Relaxed structures from a DFT study of these cases:
- a single Mo adatom on bare MgO(100)
- a 2-atom Mo cluster on bare MgO(100)
- a 3-atom Mo cluster on bare MgO(100)
- a 4-atom Mo cluster on bare MgO(100)
- a 5-atom Mo cluster on bare MgO(100)
- a 6-atom Mo cluster on bare MgO(100)

They can include metastable forms and reference structures, such as a clean host or a free molecule. Learned potentials proposed many of the starting structures, and made any amorphous part.

A slab (Mg48MoO48, net moment 6 μB), relaxed in r2SCAN+rVV10 with the first 32 atoms held:
97
Lattice="11.8655 0 0 0 11.8655 0 0 0 22.7" pbc="T T F"
O 1.465 1.476 2
O 4.431 1.476 2
O 7.398 1.476 2
O 10.364 1.476 2
Mg 2.948 2.96 2.04
Mg 5.915 2.96 2.04
Mg 8.881 2.96 2.04
Mg 11.847 2.96 2.04
O 1.465 4.443 2
O 4.431 4.443 2
O 7.398 4.443 2
O 10.364 4.443 2
Mg 2.948 5.926 2.04
Mg 5.915 5.926 2.04
Mg 8.881 5.926 2.04
Mg 11.847 5.926 2.04
O 1.465 7.409 2
O 4.431 7.409 2
O 7.398 7.409 2
O 10.364 7.409 2
Mg 2.948 8.892 2.04
Mg 5.915 8.892 2.04
Mg 8.881 8.892 2.04
Mg 11.847 8.892 2.04
O 1.465 10.376 2
O 4.431 10.376 2
O 7.398 10.376 2
O 10.364 10.376 2
Mg 2.948 11.859 2.04
Mg 5.915 11.859 2.04
Mg 8.881 11.859 2.04
Mg 11.847 11.859 2.04
Mg 1.468 1.479 4.119
Mg 4.431 1.477 4.121
Mg 7.395 1.479 4.12
Mg 10.364 1.478 4.122
O 2.949 2.96 4.119
O 5.914 2.96 4.119
O 8.881 2.959 4.12
O 11.848 2.959 4.12
Mg 1.466 4.443 4.121
Mg 4.431 4.443 4.12
Mg 7.397 4.443 4.122
Mg 10.364 4.443 4.121
O 2.949 5.925 4.119
O 5.914 5.925 4.119
O 8.881 5.926 4.12
O 11.848 5.926 4.12
Mg 1.468 7.406 4.12
Mg 4.431 7.408 4.121
Mg 7.395 7.406 4.12
Mg 10.364 7.407 4.122
O 2.948 8.892 4.12
O 5.915 8.892 4.12
O 8.885 8.896 4.127
O 11.843 8.896 4.127
Mg 1.467 10.376 4.122
Mg 4.431 10.376 4.121
Mg 7.396 10.376 4.122
Mg 10.364 10.376 4.116
O 2.948 11.859 4.12
O 5.915 11.859 4.12
O 8.885 11.855 4.127
O 11.843 11.855 4.127
Mg 0.006 0.017 6.207
Mg 8.857 0.017 6.207
O 1.47 1.482 6.236
O 4.431 1.477 6.239
O 7.393 1.482 6.236
O 10.364 1.477 6.235
Mg 2.95 2.961 6.204
Mg 5.913 2.961 6.204
Mg 8.88 2.964 6.205
Mg 11.848 2.964 6.205
O 1.465 4.443 6.24
O 4.431 4.443 6.239
O 7.397 4.443 6.24
O 10.364 4.443 6.239
Mg 2.95 5.924 6.204
Mg 5.913 5.924 6.204
Mg 8.88 5.921 6.205
Mg 11.848 5.921 6.205
O 1.47 7.404 6.236
O 4.431 7.409 6.239
O 7.393 7.404 6.236
O 10.364 7.409 6.235
Mg 0.006 8.868 6.207
Mg 2.953 8.892 6.205
Mg 5.91 8.892 6.205
Mg 8.857 8.868 6.207
O 1.466 10.376 6.235
O 4.431 10.376 6.239
O 7.397 10.376 6.235
Mg 2.953 11.86 6.205
Mg 5.91 11.86 6.205
O 10.364 10.376 6.287
Mo 10.364 10.374 8.749

A slab (Mg48MoO48, net moment 6 μB), relaxed in r2SCAN+rVV10 with the first 32 atoms held:
97
Lattice="11.8655 0 0 0 11.8655 0 0 0 22.7" pbc="T T F"
O 1.465 1.476 2
O 4.431 1.476 2
O 7.398 1.476 2
O 10.364 1.476 2
Mg 2.948 2.96 2.04
Mg 5.915 2.96 2.04
Mg 8.881 2.96 2.04
Mg 11.847 2.96 2.04
O 1.465 4.443 2
O 4.431 4.443 2
O 7.398 4.443 2
O 10.364 4.443 2
Mg 2.948 5.926 2.04
Mg 5.915 5.926 2.04
Mg 8.881 5.926 2.04
Mg 11.847 5.926 2.04
O 1.465 7.409 2
O 4.431 7.409 2
O 7.398 7.409 2
O 10.364 7.409 2
Mg 2.948 8.892 2.04
Mg 5.915 8.892 2.04
Mg 8.881 8.892 2.04
Mg 11.847 8.892 2.04
O 1.465 10.376 2
O 4.431 10.376 2
O 7.398 10.376 2
O 10.364 10.376 2
Mg 2.948 11.859 2.04
Mg 5.915 11.859 2.04
Mg 8.881 11.859 2.04
Mg 11.847 11.859 2.04
Mg 1.463 1.476 4.12
Mg 4.431 1.476 4.111
Mg 7.399 1.476 4.12
Mg 10.364 1.476 4.119
O 2.952 2.956 4.125
O 5.911 2.956 4.125
O 8.88 2.96 4.118
O 11.848 2.96 4.118
Mg 1.462 4.446 4.118
Mg 4.431 4.445 4.12
Mg 7.401 4.446 4.118
Mg 10.364 4.444 4.119
O 2.948 5.926 4.118
O 5.915 5.926 4.118
O 8.882 5.926 4.118
O 11.847 5.926 4.118
Mg 1.464 7.409 4.119
Mg 4.431 7.409 4.119
Mg 7.398 7.409 4.119
Mg 10.364 7.409 4.118
O 2.948 8.893 4.118
O 5.915 8.893 4.118
O 8.881 8.892 4.117
O 11.847 8.892 4.117
Mg 1.462 10.373 4.118
Mg 4.431 10.374 4.12
Mg 7.401 10.373 4.118
Mg 10.364 10.375 4.119
O 2.952 11.862 4.125
O 5.911 11.862 4.125
O 8.881 11.858 4.118
O 11.848 11.858 4.118
O 1.463 1.476 6.231
O 7.399 1.476 6.231
O 10.364 1.477 6.234
Mg 2.924 2.983 6.203
Mg 5.938 2.983 6.203
Mg 8.885 2.96 6.201
Mg 11.842 2.96 6.2
O 1.46 4.447 6.232
O 4.431 4.445 6.231
O 7.402 4.447 6.232
O 10.364 4.443 6.235
Mg 2.948 5.93 6.2
Mg 5.915 5.93 6.2
Mg 8.883 5.927 6.199
Mg 11.846 5.927 6.199
O 1.465 7.409 6.235
O 4.431 7.409 6.234
O 7.398 7.409 6.235
O 10.364 7.409 6.235
Mg 2.947 8.888 6.2
Mg 5.915 8.889 6.2
Mg 8.882 8.891 6.199
Mg 11.845 8.891 6.199
O 1.46 10.371 6.232
O 4.431 10.374 6.231
O 7.403 10.371 6.232
O 10.364 10.375 6.235
Mg 2.926 11.835 6.202
Mg 5.938 11.836 6.202
Mg 8.886 11.858 6.2
Mg 11.844 11.858 6.201
O 4.431 1.476 6.281
Mo 4.431 1.477 8.746

A slab (Mg48MoO48, net moment 6 μB), relaxed in PBEsol with the first 32 atoms held:
97
Lattice="11.8655 0 0 0 11.8655 0 0 0 22.7" pbc="T T F"
O 1.465 1.476 2
O 4.431 1.476 2
O 7.398 1.476 2
O 10.364 1.476 2
Mg 2.948 2.96 2.04
Mg 5.915 2.96 2.04
Mg 8.881 2.96 2.04
Mg 11.847 2.96 2.04
O 1.465 4.443 2
O 4.431 4.443 2
O 7.398 4.443 2
O 10.364 4.443 2
Mg 2.948 5.926 2.04
Mg 5.915 5.926 2.04
Mg 8.881 5.926 2.04
Mg 11.847 5.926 2.04
O 1.465 7.409 2
O 4.431 7.409 2
O 7.398 7.409 2
O 10.364 7.409 2
Mg 2.948 8.892 2.04
Mg 5.915 8.892 2.04
Mg 8.881 8.892 2.04
Mg 11.847 8.892 2.04
O 1.465 10.376 2
O 4.431 10.376 2
O 7.398 10.376 2
O 10.364 10.376 2
Mg 2.948 11.859 2.04
Mg 5.915 11.859 2.04
Mg 8.881 11.859 2.04
Mg 11.847 11.859 2.04
Mg 1.468 1.479 4.133
Mg 4.431 1.477 4.135
Mg 7.395 1.479 4.134
Mg 10.364 1.478 4.137
O 2.949 2.96 4.132
O 5.914 2.96 4.132
O 8.881 2.959 4.134
O 11.848 2.959 4.134
Mg 1.466 4.443 4.135
Mg 4.431 4.443 4.134
Mg 7.397 4.443 4.135
Mg 10.364 4.443 4.135
O 2.949 5.925 4.133
O 5.914 5.925 4.132
O 8.881 5.927 4.134
O 11.848 5.927 4.134
Mg 1.468 7.406 4.134
Mg 4.431 7.408 4.135
Mg 7.395 7.406 4.134
Mg 10.364 7.408 4.137
O 2.947 8.892 4.134
O 5.915 8.892 4.133
O 8.886 8.897 4.143
O 11.843 8.897 4.143
Mg 1.466 10.376 4.136
Mg 4.431 10.376 4.134
Mg 7.396 10.376 4.137
Mg 10.364 10.376 4.127
O 2.947 11.859 4.134
O 5.915 11.859 4.134
O 8.886 11.854 4.143
O 11.843 11.854 4.143
Mg 0.009 0.02 6.237
Mg 8.854 0.02 6.237
Mg 2.95 2.962 6.228
Mg 5.913 2.962 6.228
Mg 8.88 2.965 6.23
Mg 11.848 2.965 6.23
Mg 2.95 5.924 6.228
Mg 5.913 5.924 6.228
Mg 8.88 5.921 6.23
Mg 11.848 5.921 6.23
Mg 0.009 8.865 6.236
Mg 2.953 8.891 6.23
Mg 5.909 8.891 6.23
Mg 8.854 8.865 6.237
Mg 2.953 11.86 6.23
Mg 5.909 11.86 6.23
O 1.471 1.483 6.265
O 4.431 1.477 6.268
O 7.391 1.483 6.265
O 10.364 1.477 6.265
O 1.465 4.443 6.269
O 4.431 4.443 6.269
O 7.397 4.443 6.269
O 10.364 4.443 6.268
O 1.472 7.403 6.265
O 4.431 7.409 6.269
O 7.391 7.403 6.265
O 10.364 7.408 6.265
O 1.466 10.376 6.265
O 4.431 10.376 6.268
O 7.397 10.376 6.265
O 10.364 10.376 6.327
Mo 10.365 10.373 8.72

A slab (Mg48MoO48, net moment 6 μB), relaxed in rev-vdW-DF2 with the first 32 atoms held:
97
Lattice="11.8655 0 0 0 11.8655 0 0 0 22.7" pbc="T T F"
O 1.465 1.476 2
O 4.431 1.476 2
O 7.398 1.476 2
O 10.364 1.476 2
Mg 2.948 2.96 2.04
Mg 5.915 2.96 2.04
Mg 8.881 2.96 2.04
Mg 11.847 2.96 2.04
O 1.465 4.443 2
O 4.431 4.443 2
O 7.398 4.443 2
O 10.364 4.443 2
Mg 2.948 5.926 2.04
Mg 5.915 5.926 2.04
Mg 8.881 5.926 2.04
Mg 11.847 5.926 2.04
O 1.465 7.409 2
O 4.431 7.409 2
O 7.398 7.409 2
O 10.364 7.409 2
Mg 2.948 8.892 2.04
Mg 5.915 8.892 2.04
Mg 8.881 8.892 2.04
Mg 11.847 8.892 2.04
O 1.465 10.376 2
O 4.431 10.376 2
O 7.398 10.376 2
O 10.364 10.376 2
Mg 2.948 11.859 2.04
Mg 5.915 11.859 2.04
Mg 8.881 11.859 2.04
Mg 11.847 11.859 2.04
Mg 1.468 1.479 4.15
Mg 10.364 10.376 4.147
Mg 4.431 1.477 4.152
Mg 7.395 1.479 4.15
Mg 10.364 1.478 4.152
O 2.949 2.96 4.15
O 5.914 2.96 4.15
O 8.881 2.959 4.151
O 11.848 2.959 4.151
Mg 1.466 4.443 4.152
Mg 4.431 4.443 4.151
Mg 7.397 4.443 4.152
Mg 10.364 4.443 4.152
O 2.949 5.925 4.15
O 5.914 5.925 4.15
O 8.881 5.926 4.151
O 11.848 5.926 4.151
Mg 1.468 7.406 4.15
Mg 4.431 7.408 4.152
Mg 7.395 7.406 4.15
Mg 10.364 7.407 4.153
O 2.948 8.892 4.151
O 5.915 8.892 4.151
O 8.885 8.896 4.158
O 11.843 8.896 4.158
Mg 1.467 10.376 4.152
Mg 4.431 10.376 4.151
Mg 7.396 10.376 4.153
O 2.948 11.859 4.151
O 5.915 11.859 4.151
O 8.885 11.855 4.158
O 11.843 11.855 4.158
Mg 0.006 0.017 6.27
Mg 8.857 0.017 6.27
O 1.47 1.482 6.296
O 4.431 1.477 6.299
O 7.393 1.482 6.296
O 10.364 1.477 6.295
Mg 2.95 2.961 6.266
Mg 5.913 2.961 6.266
Mg 8.88 2.964 6.268
Mg 11.848 2.964 6.268
O 1.465 4.443 6.299
O 4.431 4.443 6.299
O 7.397 4.443 6.299
O 10.364 4.443 6.299
Mg 2.95 5.924 6.266
Mg 5.913 5.924 6.266
Mg 8.88 5.921 6.268
Mg 11.848 5.921 6.268
O 1.47 7.404 6.296
O 4.431 7.409 6.299
O 7.393 7.404 6.296
O 10.364 7.409 6.295
Mg 0.006 8.868 6.269
Mg 2.953 8.892 6.268
Mg 5.91 8.892 6.268
Mg 8.857 8.868 6.27
O 1.466 10.376 6.295
O 4.431 10.376 6.299
O 7.397 10.376 6.295
O 10.364 10.376 6.347
Mg 2.953 11.86 6.268
Mg 5.91 11.86 6.268
Mo 10.364 10.374 8.811

A slab (Mg48Mo2O48), relaxed in r2SCAN+rVV10 with the first 32 atoms held:
98
Lattice="11.8655 0 0 0 11.8655 0 0 0 22.7" pbc="T T F"
O 1.465 1.476 2
O 4.431 1.476 2
O 7.398 1.476 2
O 10.364 1.476 2
Mg 2.948 2.96 2.04
Mg 5.915 2.96 2.04
Mg 8.881 2.96 2.04
Mg 11.847 2.96 2.04
O 1.465 4.443 2
O 4.431 4.443 2
O 7.398 4.443 2
O 10.364 4.443 2
Mg 2.948 5.926 2.04
Mg 5.915 5.926 2.04
Mg 8.881 5.926 2.04
Mg 11.847 5.926 2.04
O 1.465 7.409 2
O 4.431 7.409 2
O 7.398 7.409 2
O 10.364 7.409 2
Mg 2.948 8.892 2.04
Mg 5.915 8.892 2.04
Mg 8.881 8.892 2.04
Mg 11.847 8.892 2.04
O 1.465 10.376 2
O 4.431 10.376 2
O 7.398 10.376 2
O 10.364 10.376 2
Mg 2.948 11.859 2.04
Mg 5.915 11.859 2.04
Mg 8.881 11.859 2.04
Mg 11.847 11.859 2.04
Mg 1.461 1.478 4.122
Mg 4.431 1.476 4.122
Mg 7.402 1.479 4.122
Mg 10.364 1.477 4.118
O 2.952 2.956 4.126
O 5.91 2.956 4.125
O 8.881 2.962 4.115
O 11.847 2.962 4.115
Mg 1.461 4.446 4.116
Mg 4.431 4.446 4.119
Mg 7.402 4.446 4.117
Mg 10.364 4.443 4.118
O 2.946 5.926 4.115
O 5.917 5.926 4.115
O 8.882 5.926 4.116
O 11.846 5.926 4.116
Mg 1.461 7.407 4.116
Mg 4.431 7.407 4.118
Mg 7.401 7.407 4.117
Mg 10.364 7.409 4.118
O 2.951 8.896 4.123
O 5.911 8.896 4.123
O 8.882 8.89 4.115
O 11.846 8.89 4.115
Mg 1.46 10.372 4.12
Mg 4.431 10.376 4.125
Mg 7.403 10.372 4.12
Mg 10.364 10.374 4.118
O 2.958 11.859 4.144
O 5.905 11.86 4.144
O 8.88 11.858 4.117
O 11.848 11.858 4.117
O 1.451 1.488 6.223
O 7.412 1.488 6.223
O 10.364 1.477 6.231
Mg 2.922 2.995 6.202
Mg 5.941 2.996 6.202
Mg 8.888 2.961 6.202
Mg 11.84 2.961 6.202
O 1.46 4.449 6.232
O 7.403 4.45 6.232
O 10.364 4.443 6.234
O 4.431 4.452 6.228
Mg 2.948 5.927 6.202
Mg 5.914 5.927 6.202
Mg 8.884 5.926 6.202
Mg 11.845 5.926 6.202
O 1.461 7.403 6.231
O 4.431 7.404 6.228
O 7.402 7.403 6.231
O 10.364 7.409 6.234
Mg 2.925 8.859 6.202
Mg 5.938 8.859 6.202
Mg 8.888 8.89 6.202
Mg 11.84 8.89 6.202
O 1.452 10.362 6.223
O 7.411 10.362 6.223
O 10.364 10.375 6.232
Mg 2.874 11.853 6.237
Mg 5.989 11.853 6.237
Mg 8.894 11.859 6.205
Mg 11.834 11.859 6.205
O 4.431 1.518 6.304
O 4.431 10.337 6.295
Mo 4.432 1.008 8.62
Mo 4.431 10.858 8.639

A slab (Mg48Mo2O48), relaxed in r2SCAN+rVV10 with the first 32 atoms held:
98
Lattice="11.8655 0 0 0 11.8655 0 0 0 22.7" pbc="T T F"
O 1.465 1.476 2
O 4.431 1.476 2
O 7.398 1.476 2
O 10.364 1.476 2
Mg 2.948 2.96 2.04
Mg 5.915 2.96 2.04
Mg 8.881 2.96 2.04
Mg 11.847 2.96 2.04
O 1.465 4.443 2
O 4.431 4.443 2
O 7.398 4.443 2
O 10.364 4.443 2
Mg 2.948 5.926 2.04
Mg 5.915 5.926 2.04
Mg 8.881 5.926 2.04
Mg 11.847 5.926 2.04
O 1.465 7.409 2
O 4.431 7.409 2
O 7.398 7.409 2
O 10.364 7.409 2
Mg 2.948 8.892 2.04
Mg 5.915 8.892 2.04
Mg 8.881 8.892 2.04
Mg 11.847 8.892 2.04
O 1.465 10.376 2
O 4.431 10.376 2
O 7.398 10.376 2
O 10.364 10.376 2
Mg 2.948 11.859 2.04
Mg 5.915 11.859 2.04
Mg 8.881 11.859 2.04
Mg 11.847 11.859 2.04
Mg 1.465 1.479 4.118
Mg 4.435 1.48 4.117
Mg 7.398 1.478 4.118
Mg 10.36 1.479 4.118
O 2.95 2.96 4.116
O 5.916 2.961 4.117
O 8.88 2.96 4.117
O 11.845 2.959 4.116
Mg 1.464 4.44 4.121
Mg 4.436 4.44 4.118
Mg 7.398 4.442 4.119
Mg 10.359 4.439 4.118
O 2.944 5.93 4.125
O 5.915 5.924 4.116
O 8.88 5.923 4.116
O 11.852 5.93 4.125
Mg 1.465 7.407 4.12
Mg 4.436 7.406 4.121
Mg 7.398 7.408 4.119
Mg 10.36 7.406 4.123
O 2.938 8.892 4.144
O 5.914 8.893 4.116
O 8.881 8.892 4.116
O 11.857 8.89 4.144
Mg 1.463 10.376 4.124
Mg 4.438 10.381 4.118
Mg 7.398 10.377 4.119
Mg 10.359 10.378 4.121
O 2.945 11.856 4.124
O 5.916 11.862 4.115
O 8.88 11.861 4.116
O 11.851 11.855 4.124
Mg 2.973 0.028 6.199
Mg 11.824 0.026 6.206
O 1.465 1.481 6.23
O 4.436 1.484 6.231
O 7.397 1.477 6.235
O 10.359 1.482 6.234
Mg 2.949 2.959 6.203
Mg 5.917 2.961 6.202
Mg 8.878 2.959 6.203
Mg 11.847 2.958 6.203
O 1.465 4.434 6.23
O 4.437 4.438 6.233
O 7.398 4.442 6.235
O 10.359 4.436 6.233
Mg 2.974 5.891 6.206
Mg 5.922 5.925 6.203
Mg 8.873 5.924 6.202
Mg 11.82 5.89 6.205
O 4.445 7.4 6.223
O 7.398 7.409 6.232
O 10.35 7.397 6.221
Mg 3.023 8.905 6.227
Mg 5.928 8.893 6.206
Mg 8.868 8.89 6.205
Mg 11.774 8.892 6.235
O 4.446 10.392 6.219
O 7.397 10.376 6.232
O 10.351 10.387 6.225
Mg 5.921 11.863 6.202
Mg 8.874 11.861 6.203
O 1.464 7.365 6.308
O 1.466 10.411 6.295
Mo 1.524 7.871 8.614
Mo 1.461 9.885 8.648

A slab (Mg48Mo2O48), relaxed in r2SCAN+rVV10 with the first 32 atoms held:
98
Lattice="11.8655 0 0 0 11.8655 0 0 0 22.7" pbc="T T F"
O 1.465 1.476 2
O 4.431 1.476 2
O 7.398 1.476 2
O 10.364 1.476 2
Mg 2.948 2.96 2.04
Mg 5.915 2.96 2.04
Mg 8.881 2.96 2.04
Mg 11.847 2.96 2.04
O 1.465 4.443 2
O 4.431 4.443 2
O 7.398 4.443 2
O 10.364 4.443 2
Mg 2.948 5.926 2.04
Mg 5.915 5.926 2.04
Mg 8.881 5.926 2.04
Mg 11.847 5.926 2.04
O 1.465 7.409 2
O 4.431 7.409 2
O 7.398 7.409 2
O 10.364 7.409 2
Mg 2.948 8.892 2.04
Mg 5.915 8.892 2.04
Mg 8.881 8.892 2.04
Mg 11.847 8.892 2.04
O 1.465 10.376 2
O 4.431 10.376 2
O 7.398 10.376 2
O 10.364 10.376 2
Mg 2.948 11.859 2.04
Mg 5.915 11.859 2.04
Mg 8.881 11.859 2.04
Mg 11.847 11.859 2.04
Mg 1.466 1.476 4.119
Mg 4.432 1.476 4.118
Mg 7.397 1.476 4.119
Mg 10.363 1.476 4.119
O 2.951 2.959 4.116
O 5.915 2.959 4.117
O 8.879 2.959 4.116
O 11.847 2.96 4.118
Mg 1.468 4.438 4.121
Mg 4.434 4.439 4.117
Mg 7.395 4.439 4.118
Mg 10.361 4.438 4.121
O 2.945 5.93 4.125
O 5.915 5.925 4.117
O 8.884 5.93 4.125
O 11.847 5.936 4.144
Mg 1.465 7.409 4.124
Mg 4.434 7.409 4.119
Mg 7.395 7.409 4.12
Mg 10.364 7.409 4.125
O 2.945 8.889 4.124
O 5.915 8.894 4.117
O 8.884 8.889 4.124
O 11.847 8.883 4.144
Mg 1.468 10.38 4.121
Mg 4.434 10.38 4.117
Mg 7.395 10.38 4.118
Mg 10.361 10.38 4.121
O 2.95 11.86 4.116
O 5.915 11.86 4.117
O 8.879 11.86 4.116
O 11.847 11.858 4.118
Mg 2.95 0 6.203
Mg 8.879 0 6.203
Mg 11.847 0.006 6.207
O 1.465 1.476 6.234
O 4.432 1.476 6.235
O 7.397 1.476 6.236
O 10.364 1.476 6.234
Mg 11.847 2.947 6.207
Mg 2.95 2.953 6.203
Mg 5.915 2.957 6.203
Mg 8.879 2.953 6.203
O 1.478 4.43 6.223
O 4.438 4.438 6.233
O 7.391 4.438 6.233
O 10.352 4.43 6.223
Mg 2.982 5.901 6.203
Mg 5.915 5.926 6.204
Mg 8.847 5.901 6.203
Mg 11.848 5.855 6.236
O 4.437 7.409 6.231
O 7.392 7.409 6.231
Mg 2.982 8.917 6.203
Mg 5.914 8.893 6.204
Mg 8.847 8.917 6.203
Mg 11.847 8.964 6.236
O 1.478 10.388 6.223
O 4.438 10.38 6.233
O 7.391 10.38 6.233
O 10.351 10.388 6.223
Mg 5.915 11.862 6.203
O 1.504 7.409 6.3
O 10.325 7.409 6.301
Mo 0.989 7.41 8.637
Mo 10.84 7.409 8.635

A slab (Mg48Mo2O48), relaxed in PBEsol with the first 32 atoms held:
98
Lattice="11.8655 0 0 0 11.8655 0 0 0 22.7" pbc="T T F"
O 1.465 1.476 2
O 4.431 1.476 2
O 7.398 1.476 2
O 10.364 1.476 2
Mg 2.948 2.96 2.04
Mg 5.915 2.96 2.04
Mg 8.881 2.96 2.04
Mg 11.847 2.96 2.04
O 1.465 4.443 2
O 4.431 4.443 2
O 7.398 4.443 2
O 10.364 4.443 2
Mg 2.948 5.926 2.04
Mg 5.915 5.926 2.04
Mg 8.881 5.926 2.04
Mg 11.847 5.926 2.04
O 1.465 7.409 2
O 4.431 7.409 2
O 7.398 7.409 2
O 10.364 7.409 2
Mg 2.948 8.892 2.04
Mg 5.915 8.892 2.04
Mg 8.881 8.892 2.04
Mg 11.847 8.892 2.04
O 1.465 10.376 2
O 4.431 10.376 2
O 7.398 10.376 2
O 10.364 10.376 2
Mg 2.948 11.859 2.04
Mg 5.915 11.859 2.04
Mg 8.881 11.859 2.04
Mg 11.847 11.859 2.04
Mg 1.466 1.476 4.133
Mg 4.432 1.476 4.132
Mg 7.397 1.476 4.132
Mg 10.363 1.476 4.133
O 2.951 2.959 4.129
O 5.915 2.958 4.13
O 8.878 2.959 4.13
O 11.847 2.961 4.131
Mg 1.468 4.439 4.137
Mg 4.434 4.439 4.132
Mg 7.395 4.439 4.132
Mg 10.361 4.439 4.137
O 2.945 5.93 4.139
O 5.915 5.924 4.13
O 8.884 5.93 4.139
Mg 1.465 7.409 4.137
Mg 4.433 7.409 4.135
Mg 7.396 7.409 4.135
Mg 10.364 7.409 4.137
O 2.945 8.889 4.139
O 5.915 8.894 4.13
O 8.884 8.889 4.139
Mg 1.468 10.38 4.136
Mg 4.434 10.379 4.131
Mg 7.395 10.38 4.132
Mg 10.361 10.38 4.137
O 2.951 11.86 4.13
O 5.915 11.86 4.13
O 8.878 11.86 4.13
O 11.847 11.858 4.131
O 11.847 5.936 4.16
O 11.847 8.882 4.16
Mg 2.951 0.001 6.228
Mg 8.878 0.001 6.228
Mg 11.847 0.007 6.232
Mg 11.847 2.946 6.232
Mg 2.951 2.952 6.228
Mg 5.915 2.957 6.228
Mg 8.878 2.952 6.228
Mg 2.984 5.901 6.234
Mg 5.914 5.926 6.228
Mg 8.845 5.901 6.234
Mg 2.984 8.917 6.234
Mg 5.914 8.893 6.228
Mg 8.845 8.918 6.234
Mg 5.915 11.862 6.228
O 1.466 1.476 6.264
O 4.432 1.476 6.266
O 7.397 1.476 6.266
O 10.364 1.476 6.264
O 1.479 4.427 6.254
O 4.439 4.437 6.264
O 7.39 4.437 6.264
O 10.35 4.428 6.255
Mg 11.848 5.851 6.269
O 1.509 7.409 6.339
O 4.441 7.409 6.26
O 7.389 7.409 6.261
O 10.319 7.409 6.34
Mg 11.848 8.967 6.269
O 1.479 10.391 6.254
O 4.439 10.381 6.264
O 7.39 10.381 6.264
O 10.35 10.391 6.255
Mo 0.946 7.41 8.648
Mo 10.878 7.408 8.645

A slab (Mg48Mo2O48), relaxed in rev-vdW-DF2 with the first 32 atoms held:
98
Lattice="11.8655 0 0 0 11.8655 0 0 0 22.7" pbc="T T F"
O 1.465 1.476 2
O 4.431 1.476 2
O 7.398 1.476 2
O 10.364 1.476 2
Mg 2.948 2.96 2.04
Mg 5.915 2.96 2.04
Mg 8.881 2.96 2.04
Mg 11.847 2.96 2.04
O 1.465 4.443 2
O 4.431 4.443 2
O 7.398 4.443 2
O 10.364 4.443 2
Mg 2.948 5.926 2.04
Mg 5.915 5.926 2.04
Mg 8.881 5.926 2.04
Mg 11.847 5.926 2.04
O 1.465 7.409 2
O 4.431 7.409 2
O 7.398 7.409 2
O 10.364 7.409 2
Mg 2.948 8.892 2.04
Mg 5.915 8.892 2.04
Mg 8.881 8.892 2.04
Mg 11.847 8.892 2.04
O 1.465 10.376 2
O 4.431 10.376 2
O 7.398 10.376 2
O 10.364 10.376 2
Mg 2.948 11.859 2.04
Mg 5.915 11.859 2.04
Mg 8.881 11.859 2.04
Mg 11.847 11.859 2.04
Mg 1.466 1.476 4.149
Mg 4.432 1.476 4.148
Mg 7.397 1.476 4.149
Mg 10.364 1.476 4.149
O 2.95 2.959 4.147
O 5.915 2.959 4.147
O 8.879 2.959 4.147
O 11.847 2.96 4.148
Mg 4.434 4.439 4.148
Mg 7.395 4.439 4.148
O 5.915 5.924 4.147
Mg 4.434 7.409 4.15
O 5.915 8.894 4.147
Mg 4.434 10.379 4.147
Mg 7.395 10.379 4.148
O 2.95 11.86 4.147
O 5.915 11.86 4.148
O 8.879 11.86 4.147
O 11.847 11.858 4.148
Mg 1.467 4.439 4.153
Mg 10.362 4.439 4.154
O 2.945 5.93 4.155
O 8.884 5.93 4.155
O 11.847 5.936 4.175
Mg 1.465 7.409 4.151
Mg 7.395 7.409 4.15
Mg 10.364 7.409 4.151
O 2.945 8.889 4.155
O 8.884 8.889 4.155
O 11.847 8.882 4.175
Mg 1.467 10.379 4.153
Mg 10.362 10.379 4.153
Mg 2.95 0 6.265
Mg 8.879 0 6.265
Mg 11.847 0.004 6.269
O 1.466 1.476 6.294
O 4.432 1.476 6.295
O 7.397 1.476 6.296
O 10.364 1.476 6.294
Mg 11.847 2.949 6.269
Mg 2.95 2.953 6.265
Mg 5.914 2.957 6.265
Mg 8.879 2.953 6.265
O 1.477 4.431 6.284
O 4.438 4.438 6.293
O 7.391 4.438 6.294
O 10.352 4.431 6.284
Mg 2.979 5.904 6.265
Mg 5.914 5.926 6.265
Mg 8.849 5.903 6.265
Mg 11.848 5.864 6.302
O 4.438 7.409 6.289
O 7.391 7.409 6.289
Mg 2.979 8.915 6.265
Mg 5.914 8.892 6.265
Mg 8.849 8.915 6.265
Mg 11.848 8.954 6.302
O 1.477 10.387 6.284
O 4.438 10.38 6.293
O 7.391 10.381 6.293
O 10.352 10.387 6.284
Mg 5.914 11.861 6.265
O 1.502 7.409 6.367
O 10.326 7.409 6.368
Mo 10.872 7.409 8.748
Mo 0.949 7.41 8.753
